Relaxed structures from a DFT study of RuH2(PF3)3 adsorbed on Ru/Si-terminated CsCl-type RuSi(110)

They can include metastable forms and reference structures, such as a clean host or a free molecule. Learned potentials proposed many of the starting structures, and made any amorphous part.

A slab (F9H2P3Ru57Si56), relaxed in rev-vdW-DF2 with the first 56 atoms held:
127
Lattice="14.3579 0 0 -4.786 11.8446 0 0 0 25" pbc="T T F"
Si 3.59 0 6
Si 10.768 0 6
Ru 1.196 0.846 6
Ru 8.375 0.846 6
Si 5.982 1.692 6
Si 13.161 1.692 6
Ru 3.59 2.538 6
Ru 10.768 2.538 6
Si 1.196 3.384 6
Si 8.375 3.384 6
Ru -1.196 4.23 6
Ru 5.982 4.23 6
Si 3.59 5.076 6
Si 10.768 5.076 6
Ru 1.196 5.922 6
Ru 8.375 5.922 6
Si -1.196 6.768 6
Si 5.982 6.768 6
Ru 3.59 7.614 6
Ru 10.768 7.614 6
Si 1.197 8.46 6
Si 8.375 8.46 6
Ru -1.196 9.306 6
Ru 5.982 9.306 6
Si -3.59 10.152 6
Si 3.59 10.152 6
Ru 1.197 10.999 6
Ru 8.375 10.999 6
Si 0 0 8.072
Si 7.179 0 8.072
Ru 4.786 0.846 8.072
Ru 11.965 0.846 8.072
Si 2.393 1.692 8.072
Si 9.572 1.692 8.072
Ru 0 2.538 8.072
Ru 7.179 2.538 8.072
Si 4.786 3.384 8.072
Si 11.965 3.384 8.072
Ru 2.393 4.23 8.072
Ru 9.572 4.23 8.072
Si 0 5.076 8.072
Si 7.179 5.076 8.072
Ru -2.393 5.922 8.072
Ru 4.786 5.922 8.072
Si 2.393 6.768 8.072
Si 9.572 6.768 8.072
Ru 0 7.614 8.072
Ru 7.179 7.614 8.072
Si -2.393 8.46 8.072
Si 4.786 8.46 8.072
Ru 2.393 9.306 8.072
Ru 9.572 9.306 8.072
Si 0 10.152 8.072
Si 7.179 10.152 8.072
Ru -2.393 10.999 8.072
Ru 4.786 10.999 8.072
Ru 8.371 0.846 10.081
Ru 1.19 0.851 10.083
Ru 3.585 2.536 10.073
Ru 10.768 2.534 10.084
Ru -1.197 4.231 10.085
Ru 5.987 4.226 10.079
Ru 1.178 5.943 10.097
Ru 8.377 5.931 10.086
Ru 3.577 7.638 10.098
Ru 10.771 7.618 10.082
Ru -1.181 9.288 10.114
Ru 5.979 9.309 10.085
Ru 1.209 10.976 10.115
Ru 8.378 10.991 10.087
Si 10.774 0.003 10.18
Si 5.982 1.698 10.179
Si 13.163 1.693 10.186
Si 1.192 3.387 10.18
Si 8.375 3.385 10.183
Si 3.593 5.071 10.178
Si 10.763 5.073 10.179
Si -1.206 6.755 10.2
Si 5.982 6.77 10.179
Si 1.191 8.468 10.207
Si 8.373 8.46 10.186
Si -3.594 10.152 10.18
Si 3.604 10.158 10.198
Si -1.194 11.84 10.182
Ru 11.976 0.844 12.121
Ru 4.784 0.87 12.113
Ru 7.187 2.538 12.124
Ru -0.003 2.553 12.127
Ru 2.398 4.215 12.113
Ru 9.566 4.23 12.119
Ru 4.803 5.91 12.112
Ru 11.933 5.906 12.12
Ru 7.163 7.621 12.124
Ru 9.571 9.292 12.127
Ru -2.414 11.009 12.115
Ru 4.806 11.026 12.122
Si 7.191 0.001 12.193
Si 2.428 6.721 12.231
Ru 0.048 7.583 12.199
Si -2.391 8.445 12.189
Ru 2.405 9.251 12.198
Si 14.346 0.004 12.296
Si 2.387 1.693 12.255
Si 9.588 1.715 12.31
Si 4.796 3.397 12.304
Si 11.956 3.368 12.301
Si 0 5.073 12.285
Si 7.19 5.073 12.297
Si 9.539 6.758 12.306
Si 4.784 8.459 12.283
Si 7.193 10.149 12.286
Si -0.033 10.203 12.466
H 0.151 7.61 13.979
H 2.349 9.146 13.979
Ru 0.657 9.225 14.651
F 5.237 0.595 15.428
F -2.302 10.497 15.426
F 2.453 6.573 15.505
F -2.347 8.109 15.457
F 2.715 11.68 15.461
P -1.314 9.284 15.652
P 1.261 11.102 15.653
P 1.668 7.818 16.083
F 2.805 8.356 17.038
F 0.817 7.046 17.166
F -1.325 9.316 17.228
F 1.234 11.121 17.23

A slab (F9H2P3Ru57Si56), relaxed in rev-vdW-DF2 with the first 56 atoms held:
127
Lattice="14.3579 0 0 -4.786 11.8446 0 0 0 25" pbc="T T F"
Si 3.59 0 6
Si 10.768 0 6
Ru 1.196 0.846 6
Ru 8.375 0.846 6
Si 5.982 1.692 6
Si 13.161 1.692 6
Ru 3.59 2.538 6
Ru 10.768 2.538 6
Si 1.196 3.384 6
Si 8.375 3.384 6
Ru -1.196 4.23 6
Ru 5.982 4.23 6
Si 3.59 5.076 6
Si 10.768 5.076 6
Ru 1.196 5.922 6
Ru 8.375 5.922 6
Si -1.196 6.768 6
Si 5.982 6.768 6
Ru 3.59 7.614 6
Ru 10.768 7.614 6
Si 1.197 8.46 6
Si 8.375 8.46 6
Ru -1.196 9.306 6
Ru 5.982 9.306 6
Si -3.59 10.152 6
Si 3.59 10.152 6
Ru 1.197 10.999 6
Ru 8.375 10.999 6
Si 0 0 8.072
Si 7.179 0 8.072
Ru 4.786 0.846 8.072
Ru 11.965 0.846 8.072
Si 2.393 1.692 8.072
Si 9.572 1.692 8.072
Ru 0 2.538 8.072
Ru 7.179 2.538 8.072
Si 4.786 3.384 8.072
Si 11.965 3.384 8.072
Ru 2.393 4.23 8.072
Ru 9.572 4.23 8.072
Si 0 5.076 8.072
Si 7.179 5.076 8.072
Ru -2.393 5.922 8.072
Ru 4.786 5.922 8.072
Si 2.393 6.768 8.072
Si 9.572 6.768 8.072
Ru 0 7.614 8.072
Ru 7.179 7.614 8.072
Si -2.393 8.46 8.072
Si 4.786 8.46 8.072
Ru 2.393 9.306 8.072
Ru 9.572 9.306 8.072
Si 0 10.152 8.072
Si 7.179 10.152 8.072
Ru -2.393 10.999 8.072
Ru 4.786 10.999 8.072
Ru 1.196 0.838 10.087
Ru 8.393 0.824 10.097
Ru 3.584 2.543 10.078
Ru 10.768 2.537 10.085
Ru -1.198 4.233 10.085
Ru 5.987 4.232 10.073
Ru 1.198 5.921 10.082
Ru 8.383 5.917 10.083
Ru 3.574 7.635 10.109
Ru 10.767 7.622 10.087
Ru -1.193 9.304 10.085
Ru 5.969 9.327 10.109
Ru 1.209 10.974 10.098
Ru 8.376 10.996 10.083
Si 10.779 0.012 10.2
Si 5.979 1.698 10.179
Si 13.166 1.695 10.179
Si 1.196 3.383 10.184
Si 8.379 3.38 10.18
Si 3.59 5.072 10.178
Si 10.766 5.076 10.187
Si -1.202 6.766 10.18
Si 5.979 6.775 10.183
Si 1.183 8.454 10.198
Si 8.379 8.461 10.179
Si 3.596 10.142 10.209
Si -3.587 10.152 10.187
Si -1.195 11.843 10.179
Ru 4.768 0.859 12.112
Ru 11.997 0.86 12.121
Ru 0.005 2.539 12.119
Ru 7.175 2.554 12.113
Ru 2.388 4.23 12.124
Ru 9.574 4.215 12.128
Ru 4.785 5.904 12.113
Ru 11.954 5.925 12.121
Ru -0.018 7.587 12.122
Ru 7.197 7.607 12.114
Ru 9.572 9.318 12.127
Ru -2.376 10.993 12.124
Si 7.143 0.047 12.227
Si 2.387 6.77 12.197
Ru 2.384 9.36 12.199
Si 7.172 10.163 12.193
Ru 4.738 11.027 12.198
Si 0.033 0.009 12.303
Si 2.381 1.697 12.296
Si 9.572 1.695 12.284
Si 4.779 3.376 12.302
Si 11.972 3.399 12.3
Si -0.014 5.055 12.306
Si 7.183 5.077 12.257
Si 9.579 6.763 12.294
Si -2.406 8.464 12.283
Si 0.005 10.155 12.283
Si 4.821 8.41 12.505
H 2.426 9.483 13.98
H 4.612 11.029 13.979
Ru 4.113 9.417 14.663
F 7.007 0.17 15.486
F 4.321 6.21 15.463
F 2.055 6.962 15.467
F 7.065 8.144 15.464
F 7.118 10.531 15.46
P 3.505 7.546 15.672
P 6.081 9.362 15.67
P 3.119 10.856 16.079
F 4.006 11.747 17.036
F 3.515 7.537 17.249
F 6.087 9.354 17.247
F 2.094 10.326 17.158

A slab (F9H2P3Ru57Si56), relaxed in rev-vdW-DF2 with the first 56 atoms held:
127
Lattice="14.3579 0 0 -4.786 11.8446 0 0 0 25" pbc="T T F"
Si 3.59 0 6
Si 10.768 0 6
Ru 1.196 0.846 6
Ru 8.375 0.846 6
Si 5.982 1.692 6
Si 13.161 1.692 6
Ru 3.59 2.538 6
Ru 10.768 2.538 6
Si 1.196 3.384 6
Si 8.375 3.384 6
Ru -1.196 4.23 6
Ru 5.982 4.23 6
Si 3.59 5.076 6
Si 10.768 5.076 6
Ru 1.196 5.922 6
Ru 8.375 5.922 6
Si -1.196 6.768 6
Si 5.982 6.768 6
Ru 3.59 7.614 6
Ru 10.768 7.614 6
Si 1.197 8.46 6
Si 8.375 8.46 6
Ru -1.196 9.306 6
Ru 5.982 9.306 6
Si -3.59 10.152 6
Si 3.59 10.152 6
Ru 1.197 10.999 6
Ru 8.375 10.999 6
Si 0 0 8.072
Si 7.179 0 8.072
Ru 4.786 0.846 8.072
Ru 11.965 0.846 8.072
Si 2.393 1.692 8.072
Si 9.572 1.692 8.072
Ru 0 2.538 8.072
Ru 7.179 2.538 8.072
Si 4.786 3.384 8.072
Si 11.965 3.384 8.072
Ru 2.393 4.23 8.072
Ru 9.572 4.23 8.072
Si 0 5.076 8.072
Si 7.179 5.076 8.072
Ru -2.393 5.922 8.072
Ru 4.786 5.922 8.072
Si 2.393 6.768 8.072
Si 9.572 6.768 8.072
Ru 0 7.614 8.072
Ru 7.179 7.614 8.072
Si -2.393 8.46 8.072
Si 4.786 8.46 8.072
Ru 2.393 9.306 8.072
Ru 9.572 9.306 8.072
Si 0 10.152 8.072
Si 7.179 10.152 8.072
Ru -2.393 10.999 8.072
Ru 4.786 10.999 8.072
Ru 1.203 0.841 10.083
Ru 8.379 0.846 10.082
Ru 3.587 2.545 10.087
Ru 10.755 2.56 10.113
Ru -1.212 4.25 10.113
Ru 5.986 4.228 10.085
Ru 1.195 5.919 10.082
Ru 8.388 5.898 10.098
Ru 3.588 7.606 10.086
Ru 10.786 7.593 10.097
Ru -1.196 9.306 10.085
Ru 5.977 9.311 10.078
Ru 1.197 11.002 10.084
Ru 8.38 11 10.073
Si 3.587 -0.001 10.186
Si 5.977 1.689 10.18
Si 13.159 1.697 10.182
Si 1.2 3.384 10.179
Si 8.361 3.378 10.198
Si 3.592 5.076 10.186
Si 10.774 5.068 10.208
Si -1.187 6.781 10.2
Si 5.983 6.767 10.179
Si 1.201 8.464 10.179
Si 8.372 8.466 10.179
Si -3.585 10.149 10.18
Si 3.589 10.152 10.183
Si 5.983 11.839 10.178
Ru 4.775 0.849 12.121
Ru 11.965 0.824 12.113
Ru 0.02 2.528 12.115
Ru 7.16 2.51 12.122
Ru 2.393 4.243 12.127
Ru 4.802 5.917 12.124
Ru 0.032 7.629 12.12
Ru 7.161 7.627 12.112
Ru 2.398 9.307 12.119
Ru 9.568 9.322 12.113
Ru -2.39 10.984 12.127
Ru 4.779 10.998 12.124
Si 9.562 1.692 12.195
Ru 9.56 4.285 12.199
Si -0.004 5.09 12.19
Ru 11.916 5.952 12.198
Si 9.536 6.815 12.23
Si 0.005 0 12.256
Si 2.403 1.687 12.295
Si 4.773 3.388 12.285
Si 7.182 5.078 12.283
Si 2.426 6.778 12.305
Si -2.393 8.463 12.285
Si 4.774 8.464 12.297
Si 7.17 10.142 12.303
Si 0.008 10.168 12.3
Si 2.378 11.822 12.308
Si 11.998 3.333 12.478
H 9.611 4.392 13.98
H 11.802 5.937 13.979
Ru 11.302 4.321 14.654
F 11.528 1.112 15.442
F -0.092 3.059 15.429
F 9.258 1.852 15.456
F -0.056 5.447 15.46
F 9.506 6.976 15.501
P 10.705 2.443 15.657
P -1.085 4.268 15.655
P 10.279 5.725 16.081
F 9.126 5.181 17.014
F 10.72 2.429 17.234
F -1.073 4.237 17.232
F 11.113 6.487 17.184

A slab (F9H2P3Ru57Si56), relaxed in rev-vdW-DF2 with the first 56 atoms held:
127
Lattice="14.3579 0 0 -4.786 11.8446 0 0 0 25" pbc="T T F"
Si 3.59 0 6
Si 10.768 0 6
Ru 1.196 0.846 6
Ru 8.375 0.846 6
Si 5.982 1.692 6
Si 13.161 1.692 6
Ru 3.59 2.538 6
Ru 10.768 2.538 6
Si 1.196 3.384 6
Si 8.375 3.384 6
Ru -1.196 4.23 6
Ru 5.982 4.23 6
Si 3.59 5.076 6
Si 10.768 5.076 6
Ru 1.196 5.922 6
Ru 8.375 5.922 6
Si -1.196 6.768 6
Si 5.982 6.768 6
Ru 3.59 7.614 6
Ru 10.768 7.614 6
Si 1.197 8.46 6
Si 8.375 8.46 6
Ru -1.196 9.306 6
Ru 5.982 9.306 6
Si -3.59 10.152 6
Si 3.59 10.152 6
Ru 1.197 10.999 6
Ru 8.375 10.999 6
Si 0 0 8.072
Si 7.179 0 8.072
Ru 4.786 0.846 8.072
Ru 11.965 0.846 8.072
Si 2.393 1.692 8.072
Si 9.572 1.692 8.072
Ru 0 2.538 8.072
Ru 7.179 2.538 8.072
Si 4.786 3.384 8.072
Si 11.965 3.384 8.072
Ru 2.393 4.23 8.072
Ru 9.572 4.23 8.072
Si 0 5.076 8.072
Si 7.179 5.076 8.072
Ru -2.393 5.922 8.072
Ru 4.786 5.922 8.072
Si 2.393 6.768 8.072
Si 9.572 6.768 8.072
Ru 0 7.614 8.072
Ru 7.179 7.614 8.072
Si -2.393 8.46 8.072
Si 4.786 8.46 8.072
Ru 2.393 9.306 8.072
Ru 9.572 9.306 8.072
Si 0 10.152 8.072
Si 7.179 10.152 8.072
Ru -2.393 10.999 8.072
Ru 4.786 10.999 8.072
Ru 1.202 0.848 10.083
Ru 8.378 0.846 10.082
Ru 3.611 2.507 10.118
Ru 10.768 2.539 10.086
Ru -1.187 4.226 10.082
Ru 5.979 4.222 10.085
Ru 1.205 5.931 10.076
Ru 8.368 5.924 10.081
Ru 3.576 7.641 10.119
Ru 10.77 7.616 10.087
Ru -1.194 9.305 10.075
Ru 5.977 9.307 10.086
Ru 1.191 11.012 10.106
Ru 8.375 11 10.082
Si 10.776 0.004 10.179
Si 6.001 1.704 10.19
Si 13.167 1.693 10.183
Si 1.198 3.386 10.184
Si 8.383 3.393 10.18
Si 3.59 5.075 10.185
Si 10.77 5.077 10.182
Si -1.202 6.761 10.174
Si 5.982 6.767 10.188
Si 1.194 8.459 10.197
Si 8.369 8.46 10.184
Si -3.599 10.144 10.175
Si 3.593 10.159 10.195
Si -1.216 11.832 10.187
Ru 11.975 0.858 12.121
Ru 0.011 2.527 12.126
Ru 7.213 2.541 12.115
Ru 2.377 4.246 12.118
Ru 9.579 4.253 12.121
Ru 4.794 5.906 12.123
Ru 11.965 5.906 12.12
Ru -0.032 7.594 12.106
Ru 7.176 7.62 12.125
Ru 9.558 9.3 12.122
Ru -2.421 10.969 12.108
Ru 4.807 11.013 12.117
Ru 4.792 0.846 12.186
Ru 2.382 9.333 12.177
Si 2.39 1.699 12.269
Si 9.619 1.731 12.259
Si 4.773 3.388 12.274
Si 11.969 3.385 12.313
Si -0.015 5.054 12.304
Si 7.191 5.091 12.291
Si 2.392 6.767 12.258
Si 9.583 6.779 12.31
Si -2.44 8.423 12.307
Si 4.793 8.458 12.268
Si -0.019 10.129 12.253
Si 7.189 10.157 12.295
Si 2.397 11.834 12.266
Si 9.557 11.838 12.293
H 4.934 0.725 13.927
H -0.098 9.963 14.095
Ru 1.113 11.05 14.499
F 7.326 2.174 15.219
F 1.509 7.85 15.303
F 8.954 0.41 15.351
F 3.642 8.991 15.367
P 7.393 0.615 15.457
P 2.099 9.301 15.454
F -1.966 11.438 15.496
P -0.478 11.444 16.004
F 4.282 0.973 16.771
F 7.315 0.648 17.034
F 2.044 9.353 17.036
F -0.662 10.485 17.235
